Relaxed crystal structures

ThCu2AsN (Cmcm), relaxed in r2SCAN:
{"group": "Cmcm", "cell": {"a": 3.692, "b": 11.493, "c": 7.126}, "sites": [["Th", "4c", 0, 0.4633, 0.25], ["Cu", "8f", 0, 0.1709, 0.0621], ["As", "4c", 0, 0.7393, 0.25], ["N", "4a", 0, 0, 0]]}

Th2As2N (Cmcm), relaxed in r2SCAN:
{"group": "Cmcm", "cell": {"a": 4.088, "b": 13.281, "c": 8.486}, "sites": [["Th", "4c", 0, 0.2979, 0.25], ["As", "8f", 0, 0.6489, 0.0949], ["N", "4c", 0, 0.9046, 0.25], ["Th", "4a", 0, 0, 0]]}

ScThAsTe2 (Cmcm), relaxed in r2SCAN:
{"group": "Cmcm", "cell": {"a": 4.258, "b": 13.503, "c": 9.939}, "sites": [["Th", "4c", 0, 0.2765, 0.25], ["Te", "8f", 0, 0.6435, 0.0629], ["As", "4c", 0, 0.9221, 0.25], ["Sc", "4a", 0, 0, 0]]}

LuThAsTe2 (Cmcm), relaxed in r2SCAN:
{"group": "Cmcm", "cell": {"a": 4.301, "b": 13.836, "c": 10.067}, "sites": [["Th", "4c", 0, 0.2765, 0.25], ["Te", "8f", 0, 0.6467, 0.0641], ["As", "4c", 0, 0.9154, 0.25], ["Lu", "4a", 0, 0, 0]]}

ThHfAsTe2 (Cmcm), relaxed in r2SCAN:
{"group": "Cmcm", "cell": {"a": 4.213, "b": 13.287, "c": 9.914}, "sites": [["Th", "4c", 0, 0.2709, 0.25], ["Te", "8f", 0, 0.6439, 0.0617], ["As", "4c", 0, 0.9277, 0.25], ["Hf", "4a", 0, 0, 0]]}

Th2AsTe2 (Cmcm), relaxed in r2SCAN:
{"group": "Cmcm", "cell": {"a": 4.305, "b": 14.548, "c": 10.144}, "sites": [["Th", "4c", 0, 0.2688, 0.25], ["Te", "8f", 0, 0.6531, 0.0666], ["As", "4c", 0, 0.9061, 0.25], ["Th", "4a", 0, 0, 0]]}

YUAsTe2 (Cmcm), relaxed in r2SCAN:
{"group": "Cmcm", "cell": {"a": 4.249, "b": 14.058, "c": 9.984}, "sites": [["U", "4c", 0, 0.2717, 0.25], ["Te", "8f", 0, 0.6506, 0.0662], ["As", "4c", 0, 0.9052, 0.25], ["Y", "4a", 0, 0, 0]]}

CeThAsTe2 (Cmcm), relaxed in r2SCAN:
{"group": "Cmcm", "cell": {"a": 4.396, "b": 14.673, "c": 10.138}, "sites": [["Th", "4c", 0, 0.2741, 0.25], ["Te", "8f", 0, 0.6529, 0.0662], ["As", "4c", 0, 0.9008, 0.25], ["Ce", "4a", 0, 0, 0]]}

LuPaAsTe2 (Cmcm), relaxed in r2SCAN:
{"group": "Cmcm", "cell": {"a": 4.235, "b": 13.798, "c": 9.96}, "sites": [["Pa", "4c", 0, 0.2741, 0.25], ["Te", "8f", 0, 0.6484, 0.0646], ["As", "4c", 0, 0.9122, 0.25], ["Lu", "4a", 0, 0, 0]]}
